Relaxed structures: P-3m1 Zr5Te6(11-20) on Pm-3m AuZn(100)

1 cell of Zr5Te6(11-20) on 15 of AuZn(100), with [0001] along [012]; the film is strained by +3.3% and −1.5% in the plane and −0.5% along its normal. The learned potential PET-MAD placed the film on the substrate, for up to three pairs of terminations. DFT then relaxed up to 6 Å on each side of the interface, with the rest of the substrate held and the rest of the film rigid, and the same atoms of each slab alone.

The interface (60 Au, 36 Te, 60 Zn and 30 Zr atoms), relaxed in r2SCAN+rVV10:
186
Lattice="3.1399 6.2797 0 -18.8391 9.4196 0 0 0 38.4" pbc="T T F"
Zn -1.574 1.569 7.677
Zn -7.853 4.709 7.677
Zn -4.714 4.709 7.677
Zn -1.574 4.709 7.677
Zn 1.566 4.709 7.677
Zn -14.133 7.849 7.677
Zn -10.993 7.849 7.677
Zn -7.853 7.849 7.677
Zn -4.714 7.849 7.677
Zn -1.574 7.849 7.677
Zn -17.273 10.989 7.677
Zn -14.133 10.989 7.677
Zn -10.993 10.989 7.677
Zn -7.853 10.989 7.677
Zn -14.133 14.129 7.677
Au -3.143 3.138 9.051
Au -0.003 3.138 9.051
Au -9.422 6.277 9.051
Au -6.282 6.278 9.051
Au -3.143 6.278 9.051
Au -0.003 6.278 9.051
Au 3.137 6.277 9.051
Au -15.702 9.417 9.051
Au -12.562 9.417 9.051
Au -9.422 9.417 9.051
Au -6.282 9.417 9.051
Au -3.143 9.417 9.051
Au -15.702 12.557 9.051
Au -12.562 12.557 9.051
Au -9.422 12.557 9.051
Zn -1.571 1.57 10.665
Zn -7.851 4.709 10.665
Zn -4.711 4.709 10.665
Zn -1.571 4.709 10.665
Zn 1.568 4.709 10.665
Zn -14.131 7.849 10.665
Zn -10.991 7.849 10.665
Zn -7.851 7.849 10.665
Zn -4.711 7.849 10.665
Zn -1.571 7.849 10.665
Zn -17.271 10.989 10.665
Zn -14.131 10.989 10.665
Zn -10.991 10.989 10.665
Zn -7.851 10.989 10.665
Zn -14.131 14.129 10.665
Au -3.142 3.137 12.199
Au -0.002 3.137 12.199
Au -9.422 6.277 12.199
Au -6.282 6.277 12.199
Au -3.142 6.277 12.199
Au -0.002 6.277 12.199
Au 3.138 6.277 12.199
Au -15.701 9.417 12.199
Au -12.561 9.417 12.199
Au -9.422 9.417 12.199
Au -6.282 9.417 12.199
Au -3.142 9.417 12.199
Au -15.701 12.557 12.199
Au -12.561 12.557 12.199
Au -9.422 12.557 12.199
Zn -1.538 4.709 13.735
Zn 1.553 4.703 13.735
Zn -7.839 7.85 13.733
Zn -4.744 7.846 13.737
Zn -14.084 10.994 13.731
Zn -11.039 10.984 13.73
Zn -1.581 1.58 13.768
Zn -7.847 4.696 13.767
Zn -4.758 4.707 13.764
Zn -14.131 7.848 13.788
Zn -11.045 7.784 13.786
Zn -1.525 7.852 13.764
Zn -17.293 10.963 13.774
Zn -7.83 11.009 13.774
Zn -14.081 14.19 13.789
Au -9.465 9.4 15.248
Au -3.117 3.212 15.293
Au 0.032 3.15 15.32
Au 0.012 6.238 15.337
Au -9.365 6.299 15.317
Au -6.299 6.318 15.335
Au -3.137 6.278 15.256
Au 3.07 6.254 15.317
Au -12.527 9.428 15.333
Au -6.318 9.4 15.323
Au -3.168 9.352 15.29
Au -15.611 9.542 15.342
Au -9.512 12.435 15.341
Au -12.596 12.55 15.337
Au -15.662 12.573 15.253
Zn -1.601 1.611 16.826
Zn -7.831 4.671 16.824
Zn -4.697 4.782 16.794
Zn -10.977 7.801 16.798
Zn -1.585 7.789 16.79
Zn -14.13 7.852 16.798
Zn -7.919 10.893 16.848
Zn -17.217 11.07 16.847
Zn -14.149 14.183 16.796
Zn -1.486 4.652 16.972
Zn 1.479 4.702 17.016
Zn -7.782 7.845 17.011
Zn -4.785 7.896 16.963
Zn -13.921 10.982 17.084
Zn -11.195 10.987 17.081
Au -0.003 0.146 18.243
Au -9.446 6.117 18.244
Au -3.241 2.988 18.288
Au -6.188 3.301 18.279
Au -12.587 6.311 18.282
Au -3.132 6.277 18.307
Au -15.679 9.389 18.288
Au -9.5 9.379 18.338
Au -15.625 12.592 18.322
Au -6.206 6.222 18.528
Au -0.084 6.35 18.53
Au -6.373 9.514 18.543
Au -12.656 12.869 18.544
Au 0.088 3.021 18.557
Au -12.466 9.111 18.554
Zr -1.714 1.605 20.377
Zr -7.727 4.68 20.363
Zr -12.565 10.994 20.497
Zr -14.142 7.859 20.57
Te -2.744 4.389 20.7
Te -3.545 8.182 20.691
Zr 0.221 4.643 20.831
Te -9.321 7.158 20.815
Zr -6.505 7.915 20.843
Te -15.465 10.55 20.808
Te -9.668 11.457 20.809
Te -15.807 14.827 20.823
Zr -4.715 3.143 22.358
Te -6.078 5.684 22.649
Te -0.252 6.859 22.648
Te 0.083 2.429 22.708
Te -12.303 9.006 22.659
Zr -9.124 9.265 22.719
Te -6.381 10.138 22.704
Zr -16.02 12.733 22.747
Te -12.833 12.983 22.661
Zr -3.188 6.296 23.015
Zr -11.238 6.403 22.963
Zr -17.029 9.308 22.956
Te -2.93 3.904 24.636
Zr -0.032 4.689 24.611
Zr -6.214 7.86 24.59
Te -3.358 8.684 24.641
Te -9.081 7.223 24.728
Zr -14.139 7.856 24.727
Te -15.154 10.672 24.688
Te -9.978 11.319 24.688
Te -16.045 14.796 24.731
Zr -3.15 6.29 26.25
Zr -11.288 6.424 26.359
Zr -16.978 9.289 26.368
Te 0.192 2.462 26.585
Te -6.057 5.737 26.605
Te -0.241 6.84 26.596
Te -12.272 9.088 26.591
Te -6.498 10.093 26.584
Te -12.865 12.898 26.595
Zr -9.276 9.26 26.917
Zr -15.88 12.738 26.89
Zr -4.717 3.15 26.997
Zr -14.142 7.857 28.443
Zr 0.343 4.67 28.525
Zr -6.65 7.909 28.547
Te -9.387 6.88 28.642
Te -3.591 8.033 28.648
Te -15.489 10.372 28.645
Te -15.752 15.112 28.634
Te -2.712 4.549 28.651
Te -9.629 11.633 28.657
Zr -1.806 1.821 28.767
Zr -7.641 4.479 28.768
Zr -12.555 10.987 28.895
Zr -4.718 3.142 30.023
Zr -9.412 9.264 30.048
Zr -15.732 12.732 30.039
Te 0.363 2.783 30.705
Te -6.015 5.656 30.739
Te -0.278 6.906 30.737
Te -12.228 8.784 30.688
Te -6.67 9.801 30.716
Te -12.918 13.199 30.682

The strained slab of P-3m1 Zr5Te6(11-20) alone (36 Te and 30 Zr atoms), relaxed in r2SCAN+rVV10:
66
Lattice="3.1399 6.2797 0 -18.8391 9.4196 0 0 0 24" pbc="T T F"
Te -2.639 4.279 6.837
Te -9.784 11.716 6.836
Te -9.12 7.201 6.9
Te -3.646 8.352 6.863
Te -15.347 10.422 6.935
Te -16.05 14.861 6.907
Zr -12.516 10.956 7.409
Zr -7.926 4.669 7.496
Zr -1.76 1.605 7.562
Zr 0.115 4.659 7.786
Zr -6.358 7.78 7.803
Zr -14.154 7.89 7.841
Zr -4.662 3.171 8.663
Zr -9.422 9.428 8.765
Zr -15.97 12.722 8.907
Zr -3.454 6.43 9.236
Zr -11.311 6.463 9.168
Zr -16.936 9.275 9.226
Te -0.494 6.902 9.339
Te -6.676 10.148 9.346
Te -13.004 12.848 9.348
Te 0.21 2.304 9.375
Te -6.168 5.482 9.42
Te -12.221 9.159 9.429
Te -2.937 4.04 10.986
Te -9.169 7.429 11.011
Zr -6.096 7.812 11.012
Zr 0.06 4.644 11.051
Zr -14.206 7.876 11.13
Te -3.331 8.662 11.072
Te -15.259 10.686 11.099
Te -9.909 11.37 11.071
Te -15.963 14.682 11.081
Zr -3.156 6.29 12.711
Zr -11.293 6.424 12.821
Zr -16.983 9.289 12.83
Te 0.187 2.462 13.047
Te -6.503 10.093 13.045
Te -6.062 5.737 13.067
Te -0.246 6.84 13.058
Te -12.277 9.088 13.053
Te -12.87 12.898 13.056
Zr -9.281 9.26 13.379
Zr -15.885 12.738 13.352
Zr -4.722 3.15 13.458
Zr -14.147 7.857 14.905
Zr 0.338 4.67 14.987
Zr -6.655 7.909 15.009
Te -2.717 4.549 15.113
Te -9.392 6.88 15.103
Te -3.596 8.033 15.11
Te -15.494 10.372 15.106
Te -9.634 11.633 15.118
Te -15.757 15.112 15.095
Zr -1.811 1.821 15.228
Zr -7.646 4.479 15.229
Zr -12.56 10.987 15.357
Zr -4.724 3.142 16.484
Zr -9.417 9.264 16.509
Zr -15.738 12.732 16.5
Te -12.234 8.784 17.15
Te -12.923 13.199 17.144
Te 0.358 2.783 17.166
Te -6.021 5.656 17.201
Te -0.283 6.906 17.199
Te -6.676 9.801 17.177

The interface (60 Au, 36 Te, 60 Zn and 30 Zr atoms), relaxed in r2SCAN+rVV10:
186
Lattice="3.1399 6.2797 0 -18.8391 9.4196 0 0 0 36" pbc="T T F"
Au -3.144 3.137 6.513
Au -0.004 3.137 6.513
Au -9.424 6.277 6.513
Au -6.284 6.277 6.513
Au -3.144 6.277 6.513
Au -0.004 6.277 6.513
Au 3.136 6.277 6.513
Au -15.704 9.417 6.513
Au -12.564 9.417 6.513
Au -9.424 9.417 6.513
Au -6.284 9.417 6.513
Au -3.144 9.417 6.513
Au -15.704 12.557 6.513
Au -12.564 12.557 6.513
Au -9.424 12.557 6.513
Zn -1.573 1.57 7.925
Zn -7.852 4.71 7.925
Zn -4.713 4.71 7.925
Zn -1.573 4.71 7.925
Zn 1.567 4.71 7.925
Zn -14.132 7.85 7.925
Zn -10.992 7.85 7.925
Zn -7.852 7.85 7.925
Zn -4.713 7.85 7.925
Zn -1.573 7.85 7.925
Zn -17.272 10.99 7.925
Zn -14.132 10.99 7.925
Zn -10.992 10.99 7.925
Zn -7.852 10.99 7.925
Zn -14.132 14.13 7.925
Au 0.002 0.003 9.581
Au -6.278 3.143 9.581
Au -3.138 3.143 9.581
Au 0.002 3.143 9.581
Au -12.557 6.283 9.581
Au -9.418 6.283 9.581
Au -6.278 6.283 9.581
Au -3.138 6.283 9.581
Au 0.002 6.283 9.581
Au -15.697 9.423 9.581
Au -12.557 9.423 9.581
Au -9.418 9.423 9.581
Au -6.278 9.423 9.581
Au -15.697 12.563 9.581
Au -12.557 12.563 9.581
Zn -1.57 1.573 11.126
Zn -7.849 4.712 11.126
Zn -4.709 4.713 11.126
Zn -1.57 4.713 11.126
Zn 1.57 4.713 11.126
Zn -14.129 7.852 11.126
Zn -10.989 7.852 11.126
Zn -7.849 7.852 11.126
Zn -4.71 7.852 11.126
Zn -1.57 7.852 11.126
Zn -17.269 10.992 11.126
Zn -14.129 10.992 11.126
Zn -10.989 10.992 11.126
Zn -7.849 10.992 11.126
Zn -14.129 14.132 11.126
Au -3.153 3.147 12.633
Au -9.401 9.42 12.638
Au -6.318 9.439 12.618
Au -15.67 12.538 12.61
Au -12.615 12.533 12.639
Au 0.009 0.091 12.656
Au -6.264 3.144 12.688
Au 0.026 3.13 12.714
Au -6.309 6.214 12.684
Au -12.45 6.334 12.721
Au -9.436 6.279 12.682
Au -3.103 6.278 12.67
Au -0.036 6.268 12.685
Au -15.697 9.446 12.681
Au -12.633 9.383 12.711
Zn -10.999 10.993 14.037
Zn -4.764 7.866 14.101
Zn 1.68 4.69 14.173
Zn -14.181 7.721 14.199
Zn -7.88 7.952 14.225
Zn -14.158 14.03 14.172
Zn -1.663 1.702 14.262
Zn -7.95 4.622 14.251
Zn -4.667 4.574 14.296
Zn -1.611 4.596 14.284
Zn -1.524 7.944 14.323
Zn -10.938 8.005 14.317
Zn -7.87 10.913 14.335
Zn -14.084 11.011 14.385
Zn -17.013 11.156 14.353
Au 0.06 0.146 15.528
Au -6.261 6.286 15.616
Au -0.016 6.244 15.717
Au -3.128 6.254 15.711
Au -9.37 6.369 15.695
Au -15.729 9.127 15.698
Au -9.644 12.36 15.714
Au 0.172 3.28 15.883
Au -3.356 9.261 15.852
Au -12.225 9.736 15.897
Au -6.364 9.348 15.953
Au -3.101 3.132 16.144
Au -15.384 12.643 16.079
Au -9.223 9.366 16.323
Au -12.568 12.438 16.645
Zn -1.357 1.585 17.142
Zn -4.938 4.609 17.113
Zn -11.147 7.688 17.076
Zn -13.831 8.001 17.084
Zn -17.101 10.949 17.142
Zn -7.825 4.803 17.204
Zn 1.765 4.901 17.192
Zn -4.772 7.65 17.317
Zn -7.757 11.358 17.335
Zn -1.699 7.76 17.42
Zn -14.277 10.517 17.388
Zn -1.46 4.796 17.463
Zn -7.675 7.478 17.531
Zn -14.375 14.663 17.517
Zn -10.487 11.11 17.921
Zr -3.203 3.15 19.151
Zr -14.157 12.54 19.238
Zr -8.345 9.563 19.328
Zr -9.26 6.124 19.502
Te -4.535 5.769 19.558
Te 1.262 6.812 19.575
Te -11.033 8.449 19.623
Zr -15.967 9.59 19.621
Te -5.24 9.655 19.577
Te -17.123 12.263 19.597
Te -11.336 13.402 19.588
Zr -1.636 6.288 19.922
Zr -11.019 10.945 20.972
Te -1.567 3.947 21.544
Zr -6.711 4.825 21.458
Te -7.63 7.539 21.488
Te -1.784 8.642 21.506
Te -13.926 10.63 21.457
Te -8.232 11.552 21.451
Te -14.568 14.455 21.523
Zr 0.192 1.456 21.577
Zr 1.124 4.867 21.782
Zr -4.47 7.711 21.775
Zr -12.82 7.962 21.861
Zr -9.473 6.3 23.416
Zr -1.684 6.289 23.419
Te -10.631 9.109 23.401
Zr -15.743 9.364 23.372
Te -11.578 12.833 23.441
Te -4.575 5.427 23.485
Te 1.184 7.158 23.506
Te -5.204 9.934 23.509
Te -16.934 12.07 23.522
Zr -12.657 7.859 25.046
Zr 1.179 4.876 25.164
Zr -4.528 7.709 25.155
Te -1.542 4.052 25.391
Te -7.606 7.462 25.38
Te -1.806 8.52 25.387
Te -13.963 10.517 25.392
Te -8.215 11.481 25.401
Te -14.585 14.516 25.381
Zr 0.139 1.544 25.686
Zr -6.606 4.74 25.713
Zr -11.089 11.001 25.793
Zr -1.669 6.285 27.239
Zr -9.263 6.03 27.343
Zr -16.05 9.681 27.321
Te 1.151 6.716 27.441
Te -14.313 7.165 27.447
Te -10.998 8.552 27.444
Te -5.303 9.504 27.438
Te -16.878 12.491 27.43
Te -4.496 5.881 27.453
Zr -8.272 9.46 27.564
Zr -13.899 12.533 27.563
Zr -3.257 3.153 27.691
Zr 0.045 1.658 28.835
Zr -6.521 4.633 28.844
Zr -11.095 10.995 28.819
Te -1.27 4.19 29.478
Te -7.737 7.149 29.512
Te -2.076 8.372 29.484
Te -13.887 10.526 29.533
Te -8.306 11.466 29.535
Te -14.431 14.845 29.501

The interface (60 Au, 36 Te, 60 Zn and 30 Zr atoms), relaxed in r2SCAN+rVV10:
186
Lattice="3.1399 6.2797 0 -18.8391 9.4196 0 0 0 38.4" pbc="T T F"
Au -3.144 3.137 7.694
Au -0.004 3.137 7.694
Au -9.424 6.277 7.694
Au -6.284 6.277 7.694
Au -3.144 6.277 7.694
Au -0.004 6.277 7.694
Au 3.136 6.277 7.694
Au -15.704 9.417 7.694
Au -12.564 9.417 7.694
Au -9.424 9.417 7.694
Au -6.284 9.417 7.694
Au -3.144 9.417 7.694
Au -15.704 12.557 7.694
Au -12.564 12.557 7.694
Au -9.424 12.557 7.694
Zn -1.573 1.57 9.107
Zn -7.852 4.71 9.107
Zn -4.713 4.71 9.107
Zn -1.573 4.71 9.107
Zn 1.567 4.71 9.107
Zn -14.132 7.85 9.107
Zn -10.992 7.85 9.107
Zn -7.852 7.85 9.107
Zn -4.713 7.85 9.107
Zn -1.573 7.85 9.107
Zn -17.272 10.99 9.107
Zn -14.132 10.99 9.107
Zn -10.992 10.99 9.107
Zn -7.852 10.99 9.107
Zn -14.132 14.13 9.107
Au 0.002 0.003 10.762
Au -6.278 3.143 10.762
Au -3.138 3.143 10.762
Au 0.002 3.143 10.762
Au -12.557 6.283 10.762
Au -9.418 6.283 10.762
Au -6.278 6.283 10.762
Au -3.138 6.283 10.762
Au 0.002 6.283 10.762
Au -15.697 9.423 10.762
Au -12.557 9.423 10.762
Au -9.418 9.423 10.762
Au -6.278 9.423 10.762
Au -15.697 12.563 10.762
Au -12.557 12.563 10.762
Zn -1.57 1.573 12.307
Zn -7.849 4.712 12.307
Zn -4.709 4.713 12.307
Zn -1.57 4.713 12.307
Zn 1.57 4.713 12.307
Zn -14.129 7.852 12.307
Zn -10.989 7.852 12.307
Zn -7.849 7.852 12.307
Zn -4.71 7.852 12.307
Zn -1.57 7.852 12.307
Zn -17.269 10.992 12.307
Zn -14.129 10.992 12.307
Zn -10.989 10.992 12.307
Zn -7.849 10.992 12.307
Zn -14.129 14.132 12.307
Au -3.121 3.134 13.83
Au -6.272 3.18 13.822
Au -9.383 6.268 13.839
Au -3.188 6.272 13.84
Au -15.708 9.396 13.815
Au -12.526 9.426 13.844
Au -9.452 9.434 13.802
Au -15.711 15.656 13.751
Au 0.06 3.185 13.873
Au -12.517 6.291 13.851
Au 0.021 6.333 13.884
Au -6.274 9.388 13.885
Au -15.729 12.527 13.873
Au -12.581 12.562 13.888
Au -6.261 6.35 13.963
Zn -1.509 4.754 15.329
Zn -14.09 7.871 15.346
Zn -1.388 1.498 15.412
Zn -7.745 4.684 15.439
Zn -1.622 7.927 15.401
Zn -17.429 10.846 15.381
Zn -14.112 10.938 15.395
Zn -7.925 10.884 15.379
Zn -4.849 4.582 15.525
Zn 1.652 4.827 15.497
Zn -10.871 7.886 15.452
Zn -8.077 7.968 15.545
Zn -4.621 7.957 15.458
Zn -10.965 10.927 15.453
Zn -14.337 14.15 15.477
Au -3.175 6.186 16.785
Au -2.952 3.134 16.877
Au -12.507 6.27 16.885
Au -15.786 9.35 16.858
Au -15.861 12.343 16.877
Au -12.554 12.68 16.888
Au -0.054 3.151 16.98
Au -9.486 6.027 16.976
Au 0.113 6.476 16.956
Au -12.577 9.29 17.043
Au -6.285 9.435 16.953
Au -6.56 6.479 17.1
Au -18.633 9.569 17.508
Au -9.61 8.786 17.681
Au -2.337 8.748 17.901
Zn -7.386 4.289 18.185
Zn -4.655 7.745 18.248
Zn -10.969 10.941 18.168
Zn -14.081 11.032 18.244
Zn 1.632 4.707 18.274
Zn -1.479 4.907 18.294
Zn -4.781 4.942 18.407
Zn -8.141 10.85 18.428
Zn -14.202 7.832 18.503
Zn -14.281 13.765 18.539
Zn -17.243 11.396 18.823
Zn -11.487 7.463 18.929
Zn -1.122 1.921 19.112
Zn -7.434 8.404 19.127
Zn -0.525 7.419 19.268
Te -8.921 6.409 20.427
Te -15.178 9.77 20.455
Te -2.563 4.192 20.621
Zr -18.238 9.38 20.558
Te -11.248 12.043 20.584
Zr -5.385 3.127 20.671
Te -5.09 8.724 20.729
Zr -9.97 9.342 20.666
Te 1.016 5.23 20.77
Zr -2.325 1.593 21.83
Zr -7.406 7.95 22.272
Te -12.051 8.053 22.303
Zr -13.028 10.734 22.298
Te -5.575 5.431 22.446
Te -8.155 10.713 22.398
Te -14.732 13.31 22.357
Te 0.56 2.059 22.473
Te -2.015 7.284 22.506
Zr -15.09 7.895 22.694
Zr -8.293 4.512 22.753
Zr -0.768 4.652 22.95
Zr -10.114 9.358 24.004
Zr -17.711 9.248 24.245
Zr -5.768 3.214 24.362
Te -2.716 3.293 24.488
Te 1.224 5.982 24.465
Te -8.888 6.778 24.481
Te -5.347 8.51 24.496
Te -14.989 10.153 24.485
Te -11.525 11.879 24.45
Zr -3.53 6.027 24.64
Zr -11.865 6.274 24.737
Zr -16.736 12.687 24.661
Zr -8.532 4.535 26.333
Zr -0.77 4.649 26.331
Zr -14.707 7.818 26.348
Te 0.381 1.891 26.445
Te -5.713 5.23 26.399
Te -1.858 7.452 26.425
Te -11.926 8.627 26.365
Te -8.348 10.217 26.455
Te -14.57 13.661 26.47
Te -11.599 11.759 28.04
Te 1.172 5.948 28.059
Te -9.029 6.815 28.143
Te -5.276 8.483 28.11
Te -2.739 3.363 28.21
Zr -11.988 6.334 28.168
Te -15.232 10.122 28.155
Zr -3.584 6.081 28.304
Zr -16.681 12.69 28.313
Zr -5.731 3.189 28.497
Zr -18.065 9.435 28.752
Zr -10.166 9.386 28.756
Zr -0.734 4.693 29.644
Zr -14.902 7.765 29.623
Zr -8.482 4.546 29.654
Zr -7.245 7.873 29.981
Zr -13.267 10.861 30.017
Zr -2.135 1.445 30.129
Te -5.837 5.354 30.568
Te -1.89 7.231 30.557
Te -12.201 8.229 30.624
Te -8.142 10.531 30.611
Te -14.478 13.432 30.614
Te 0.578 2.272 30.717

The strained slab of P-3m1 Zr5Te6(11-20) alone (36 Te and 30 Zr atoms), relaxed in r2SCAN+rVV10:
66
Lattice="3.1399 6.2797 0 -18.8391 9.4196 0 0 0 24" pbc="T T F"
Te -8.832 6.813 6.794
Te -5.063 8.996 6.838
Te -15.23 9.674 6.822
Te -11.394 11.859 6.81
Te -2.635 3.678 6.928
Te 1.21 5.569 6.883
Zr -5.478 3.238 7.508
Zr -17.968 9.186 7.489
Zr -10.097 9.336 7.492
Zr -2.22 1.458 8.682
Zr -13.078 10.66 8.691
Te -12.11 7.94 8.82
Zr -7.259 7.999 8.765
Te 0.697 2.153 8.871
Te -2.043 7.16 8.893
Te -8.114 10.759 8.881
Te -14.76 13.12 8.935
Zr -8.211 4.565 9.042
Te -5.486 5.596 8.958
Zr -15.106 7.794 9.016
Zr -0.745 4.62 9.15
Zr -10.113 9.339 10.499
Zr -5.605 3.204 10.648
Zr -17.844 9.247 10.593
Te -8.861 6.752 10.915
Te -5.224 8.603 10.918
Te -15.049 10.018 10.922
Te -11.55 11.848 10.908
Te -2.6 3.338 10.98
Te 1.174 5.866 10.954
Zr -3.5 6.032 11.153
Zr -16.672 12.626 11.211
Zr -11.878 6.248 11.266
Zr -8.505 4.515 12.836
Zr -0.743 4.63 12.834
Te 0.408 1.871 12.947
Te -5.687 5.21 12.901
Te -1.831 7.432 12.927
Zr -14.68 7.798 12.85
Te -11.899 8.607 12.867
Te -8.322 10.197 12.957
Te -14.543 13.642 12.972
Te -11.572 11.739 14.542
Te 1.199 5.928 14.562
Te -9.002 6.796 14.645
Te -5.249 8.463 14.612
Te -2.712 3.344 14.712
Zr -11.961 6.314 14.67
Te -15.205 10.102 14.657
Zr -3.557 6.061 14.806
Zr -16.654 12.671 14.816
Zr -5.704 3.169 15
Zr -18.038 9.416 15.254
Zr -10.139 9.366 15.258
Zr -0.707 4.674 16.146
Zr -14.875 7.745 16.126
Zr -8.455 4.527 16.157
Zr -7.218 7.853 16.483
Zr -13.24 10.841 16.519
Zr -2.108 1.425 16.632
Te -5.81 5.335 17.07
Te -1.863 7.212 17.059
Te -12.174 8.209 17.126
Te -8.115 10.512 17.113
Te -14.451 13.412 17.116
Te 0.605 2.252 17.219
